Relaxed point defects in Sr3Zr2O7 (Cmc21)

Each is one defect in a periodic cell, named by the atoms that it adds and removes. Nearby atoms may have rearranged, and its site needn't be the most stable one. Unless it was free, the lattice is the bulk crystal's, which may come from another functional.

Zr in place of one O atom (O55Sr24Zr17, charge -3, atomic moments summing to 0.7 μB), loosely relaxed in r2SCAN:
96
Lattice="0 11.653 0 0 0 11.6532 10.4621 2.9132 5.8266" pbc="T T T"
Sr 0.004 4.859 0.03
O 0.001 7.607 0.096
O 1.993 11.52 1.286
O 1.839 5.783 1.424
O 2.71 2.806 1.617
O 2.336 8.552 1.711
O 4.118 4.896 2.842
O 0.008 3.939 2.948
Zr 2.115 4.366 2.928
Sr 0.015 7.314 2.89
O 0.002 9.875 2.902
Zr 2.091 10.223 2.896
O 4.17 10.438 2.976
Sr 3.997 1.289 3.087
Sr 4.003 7.308 3.184
O 1.775 11.861 4.128
O 1.759 5.914 4.309
O 2.476 3.062 4.504
O 7.046 5.957 4.503
O 2.171 8.92 4.585
O 8.184 11.877 4.587
O 6.126 3.679 5.583
Zr 2.128 1.464 5.744
O 0.001 1.861 5.675
Zr 8.086 4.576 5.767
O 4.08 7.107 5.804
O 6.307 9.978 5.76
O 4.107 12.608 5.75
Zr 2.013 7.246 5.938
Zr 8.369 10.267 5.87
Sr 3.926 4.531 5.998
Sr 3.877 10.152 5.967
Sr 6.491 13.071 5.995
Sr 6.423 7.53 6.159
O 1.757 11.406 7.015
O 8.547 2.763 7.088
O 1.673 5.647 7.205
O 8.597 8.67 7.248
O 2.263 2.694 7.422
O 7.827 5.679 7.5
O 8.156 11.45 7.524
O 2.218 8.501 7.564
Sr 0.004 1.287 7.991
O 4.158 4.902 8.417
Sr 10.434 4.324 8.473
Sr 0.002 7.073 8.636
O 4.077 10.405 8.583
O 6.318 13.35 8.638
Sr 3.983 1.224 8.745
O 6.323 7.772 8.742
Zr 8.38 13.136 8.695
Zr 8.349 7.275 8.78
Zr 2.003 10.191 8.774
Sr 6.364 4.203 8.91
Sr 3.923 7.236 8.906
Zr 2.16 4.116 9.01
Sr 6.516 10.202 8.994
O 0.014 3.98 9.116
O 8.611 3.108 9.97
O 1.589 11.897 9.958
O 8.755 8.854 10.105
O 1.927 5.925 10.175
O 3.478 3.046 10.258
Zr 0.032 2.124 10.399
O 8.044 6.008 10.384
O 8.227 11.829 10.389
O 2.24 9.012 10.463
O 4.319 12.359 11.319
Sr 10.45 13.068 11.413
Sr 0.014 10.451 11.538
Zr 2.42 1.673 11.574
Zr 8.335 4.381 11.59
O 4.166 7.133 11.562
Sr 10.458 7.336 11.573
O 6.395 9.836 11.565
O 6.327 4.007 11.661
Zr 2.092 7.371 11.701
Zr 8.421 10.163 11.746
O 10.452 10.605 11.728
Sr 6.521 13.109 11.745
Sr 4.011 4.671 11.908
Sr 6.6 7.394 11.919
Sr 4.002 10.117 11.875
O 8.711 2.673 12.837
O 8.763 8.569 13.032
O 8.231 5.598 13.29
O 8.162 11.448 13.337
O 6.305 7.74 14.304
O 6.356 13.382 14.408
Sr 6.402 4.203 14.628
O 10.443 12.641 14.622
Zr 8.428 13.117 14.583
Sr 6.595 10.072 14.725
Zr 8.331 7.006 14.876
O 8.821 3.151 15.797
O 8.578 8.832 15.991

Zr in place of one Sr atom (O56Sr23Zr17, charge +2), loosely relaxed in r2SCAN:
96
Lattice="0 11.653 0 0 0 11.6532 10.4621 2.9132 5.8266" pbc="T T T"
O 0.035 1.873 0.12
O 0.026 7.684 0.146
O 1.819 5.565 1.237
O 1.736 11.369 1.166
O 2.482 8.585 1.643
O 2.644 2.412 1.875
O 4.151 4.79 2.742
O 4.096 11 2.81
Zr 2.142 4.323 2.914
Zr 2.02 10.197 2.879
O 0.072 3.924 2.998
O 0.029 9.815 3.034
Sr 3.96 7.192 3.099
Zr 3.884 1.311 3.339
O 1.848 11.955 4.056
O 1.822 5.924 4.21
O 2.563 2.993 4.5
O 2.402 8.941 4.509
O 8.098 11.841 4.544
O 8.177 6.021 4.556
O 4.15 12.681 5.391
O 6.342 4.065 5.763
O 4.128 6.962 5.759
Zr 2.074 7.302 5.83
O 6.354 9.84 5.759
Zr 2.001 1.465 5.856
O 0.008 1.835 5.928
Zr 8.401 4.391 5.852
Zr 8.407 10.194 5.851
Sr 6.518 13.207 5.932
Sr 3.945 4.473 6.01
Sr 6.535 7.333 5.997
Sr 3.953 10.214 6.009
O 1.829 11.427 7.011
O 8.707 2.721 7.087
O 1.775 5.654 7.102
O 8.716 8.543 7.098
O 2.395 2.71 7.443
O 8.181 5.617 7.501
O 2.305 8.545 7.471
O 8.195 11.441 7.506
O 6.331 1.813 8.557
Sr 10.425 4.327 8.568
Sr 0.038 7.198 8.566
O 6.373 7.611 8.625
Sr 10.46 10.147 8.606
O 4.11 10.546 8.632
O 4.117 4.716 8.651
Zr 8.422 7.269 8.749
Zr 2.091 10.197 8.74
Zr 8.353 13.11 8.742
Sr 6.51 4.313 8.848
Zr 2.075 4.358 8.76
Sr 3.955 1.405 8.923
Sr 3.954 7.214 8.864
Sr 6.524 10.114 8.86
O 8.707 3.106 10.013
O 1.775 6.018 10
O 8.715 8.94 10.005
O 1.716 11.856 9.962
O 8.175 6.048 10.421
O 2.253 8.943 10.375
O 8.128 11.894 10.418
O 2.286 3.131 10.452
O 4.108 12.679 11.365
O 6.324 3.997 11.471
O 4.129 6.945 11.469
Sr 10.419 7.347 11.528
O 6.332 9.831 11.475
Sr 10.39 13.127 11.508
Zr 8.327 4.385 11.649
Zr 8.356 10.219 11.648
Zr 2.105 1.419 11.671
Zr 2.09 7.281 11.661
Sr 3.941 10.225 11.744
O 10.453 10.62 11.723
Sr 3.974 4.469 11.762
Sr 6.506 7.365 11.787
Sr 6.441 13.142 11.836
O 8.687 8.591 12.922
O 8.518 2.73 12.968
O 8.093 5.64 13.305
O 7.97 11.514 13.295
Sr 10.393 4.406 14.479
O 6.323 7.719 14.477
O 5.827 1.778 14.639
O 10.46 6.904 14.595
Zr 8.353 7.302 14.566
O 10.413 12.709 14.556
Zr 8.469 13.061 14.571
Sr 6.492 4.274 14.732
Sr 6.475 10.196 14.786
O 8.598 3.062 15.839
O 8.712 8.941 15.836
Sr 10.451 7.319 17.29
Sr 10.45 13.112 17.329

One Sr vacancy (O126Sr53Zr36, charge -2), relaxed in r2SCAN:
215
Lattice="10.4621 8.7397 5.8266 -10.4621 8.7397 5.8266 0 0 17.4798" pbc="T T T"
Sr 0.052 1.436 2.746
Zr 2.132 4.326 2.924
Zr -2.048 4.366 2.917
O 0.01 3.977 3.007
O -1.773 6.051 4.141
O 1.782 6.047 4.161
O -2.318 3.143 4.583
O 2.267 3.209 4.66
Sr 0.038 4.367 5.654
O -4.116 6.917 5.703
O 4.129 6.939 5.716
Zr -2.067 7.296 5.826
Zr 2.07 7.299 5.815
O 0.004 1.832 5.897
O 0.003 7.705 5.898
Sr -3.938 4.431 6.001
Sr 3.947 4.455 6
Sr -6.505 7.297 5.993
Sr 6.51 7.371 5.992
O -1.756 5.617 7.057
O 1.77 5.653 7.086
O -8.667 8.518 7.061
O 8.673 8.533 7.06
O -2.3 2.707 7.493
O 2.221 2.72 7.499
O -2.288 8.497 7.504
O 2.345 8.542 7.482
Sr 0.02 1.45 8.524
O -4.104 4.726 8.627
O 4.123 4.725 8.602
O -6.338 7.18 8.566
Sr 0.002 7.264 8.565
O 6.329 7.657 8.621
O -4.03 10.515 8.641
O 4.139 10.589 8.616
Zr -2.067 4.381 8.743
Zr 2.063 4.361 8.74
Zr -8.349 7.321 8.744
Zr 8.396 7.281 8.738
Zr -2.057 10.186 8.743
Zr 2.082 10.194 8.739
O 0.042 9.779 8.843
O -0.002 3.992 8.865
Sr 3.944 7.221 8.888
Sr -3.976 7.274 8.915
Sr 6.522 10.15 8.889
Sr -4.026 12.95 8.884
Sr 3.944 13.076 8.904
O -1.779 6.049 9.986
O 1.779 6.045 9.993
O 8.674 8.965 9.969
O -1.763 11.861 9.984
O 1.79 11.865 9.974
O -8.718 8.882 10.059
O -2.321 3.141 10.411
O 2.324 3.142 10.41
O -2.284 8.957 10.425
O 2.357 8.96 10.405
O -2.358 14.797 10.408
O 2.306 14.788 10.407
Sr 0.01 4.394 11.494
O 4.132 6.921 11.533
O -4.13 6.952 11.545
O 6.334 9.868 11.533
Sr -0.013 10.223 11.479
O -4.147 12.744 11.511
Sr 0.007 16.057 11.488
Zr -8.324 10.209 11.595
Zr 8.409 10.214 11.649
O 4.113 12.816 11.574
Zr -2.094 13.123 11.636
Zr -2.063 7.301 11.66
Zr 2.081 7.305 11.657
Sr -4 10.26 11.719
Zr 2.039 13.129 11.66
O -0.034 13.506 11.677
O 0 1.863 11.751
Sr -3.945 4.443 11.809
Sr 3.947 4.438 11.81
Sr -6.534 7.333 11.842
Sr 6.511 7.37 11.801
O 0.01 7.693 11.757
Sr 3.946 10.299 11.809
O -6.358 9.823 11.957
O -1.771 5.621 12.895
O 1.778 5.64 12.906
O -8.73 8.547 12.932
O 8.673 8.533 12.891
O 1.752 11.436 12.87
O -1.799 11.453 12.885
O -2.318 2.707 13.323
O 2.326 2.718 13.295
O -2.317 8.52 13.33
O 2.342 8.544 13.319
O 2.142 14.312 13.335
O -2.331 14.354 13.315
Sr 0.005 1.434 14.414
O -4.12 4.729 14.45
O 4.128 4.747 14.441
Sr 0.01 7.278 14.411
O 6.322 7.685 14.446
O 4.118 10.614 14.434
Sr -0.002 13.135 14.39
O -6.357 7.578 14.48
O -4.125 10.557 14.47
Zr -2.059 4.37 14.575
Zr 2.079 4.357 14.569
Zr -8.428 7.282 14.566
Zr 8.367 7.284 14.572
O 0 9.81 14.647
Sr -6.529 10.109 14.595
Zr -2.081 10.198 14.551
Zr 2.079 10.221 14.561
O -0.015 15.657 14.645
O 0.007 3.97 14.66
Sr -3.948 7.227 14.728
Sr 3.944 7.23 14.724
Sr 6.505 10.178 14.72
Sr -3.952 13.043 14.722
Sr 3.942 13.182 14.701
O -1.774 6.046 15.801
O 1.78 6.023 15.825
O -8.706 8.95 15.81
O 8.68 8.956 15.806
O -1.78 11.864 15.812
O 1.761 11.879 15.808
O -2.311 3.136 16.237
O 2.345 3.103 16.196
O -2.319 8.955 16.227
O 2.327 8.97 16.219
O -2.334 14.787 16.228
O 2.252 14.799 16.264
O 4.122 6.935 17.347
Sr -0.015 10.234 17.295
O -4.136 12.753 17.342
Sr 0.018 16.072 17.29
Sr 0.054 4.341 17.367
O -4.12 6.917 17.36
O -6.343 9.82 17.372
O 6.329 9.87 17.358
O 4.113 12.802 17.378
O 0.011 1.801 17.534
Zr -2.065 7.293 17.479
Zr 2.069 7.301 17.484
Zr -8.382 10.207 17.46
Zr 8.396 10.215 17.479
Zr -2.085 13.125 17.483
Zr 2.049 13.137 17.475
Sr -3.947 4.424 17.647
Sr 3.929 4.444 17.641
Sr -6.519 7.334 17.62
Sr 6.501 7.373 17.641
O 0 7.71 17.55
Sr -3.956 10.266 17.602
Sr 3.936 10.296 17.628
O -0.024 13.521 17.587
O -1.757 5.617 18.714
O -8.69 8.543 18.723
O 8.675 8.532 18.714
O -1.781 11.453 18.722
O 1.752 11.454 18.719
O 1.758 5.679 18.756
O 2.241 2.817 19.021
O -2.292 2.703 19.144
O 2.328 8.56 19.13
O -2.363 14.361 19.147
O -2.323 8.516 19.152
O 2.287 14.351 19.16
O 4.114 4.83 20.243
Sr 0.023 7.243 20.218
O -6.348 7.596 20.245
O -4.134 10.559 20.205
Sr -0.022 13.09 20.221
O -4.116 4.725 20.268
O 6.322 7.696 20.258
O 4.112 10.588 20.272
Zr -8.41 7.281 20.393
Zr 8.358 7.267 20.391
Zr -2.096 10.186 20.4
Zr 2.058 10.207 20.389
Sr 3.937 7.258 20.55
O -0.012 9.794 20.492
Sr -6.518 10.105 20.505
O -0.032 15.608 20.508
Sr -3.953 7.22 20.553
Sr 6.508 10.167 20.556
Sr -3.96 13.034 20.556
Sr 3.941 13.084 20.557
O -8.723 8.929 21.624
O 8.664 8.945 21.627
O -1.791 11.87 21.623
O 1.756 11.873 21.633
O -2.369 8.977 22.08
O 2.329 8.97 22.053
O -2.372 14.776 22.062
O 2.282 14.791 22.078
O -6.342 9.755 23.012
Sr -0.009 10.225 23.132
Sr -0.01 16.047 23.146
O 6.335 9.865 23.193
O -4.148 12.694 23.21
O 4.113 12.776 23.184
Zr -8.321 10.185 23.326
Zr 8.409 10.205 23.303
Zr -2.101 13.104 23.316
Zr 2.049 13.126 23.311
O -0.026 13.516 23.4
Sr 3.944 10.276 23.466
Sr -4.038 10.209 23.59
O -1.742 11.447 24.546
O 1.77 11.445 24.542
O -2.382 14.338 24.979
O 2.293 14.339 24.981
Sr -0.009 13.089 26.061
O -0.026 15.615 26.287
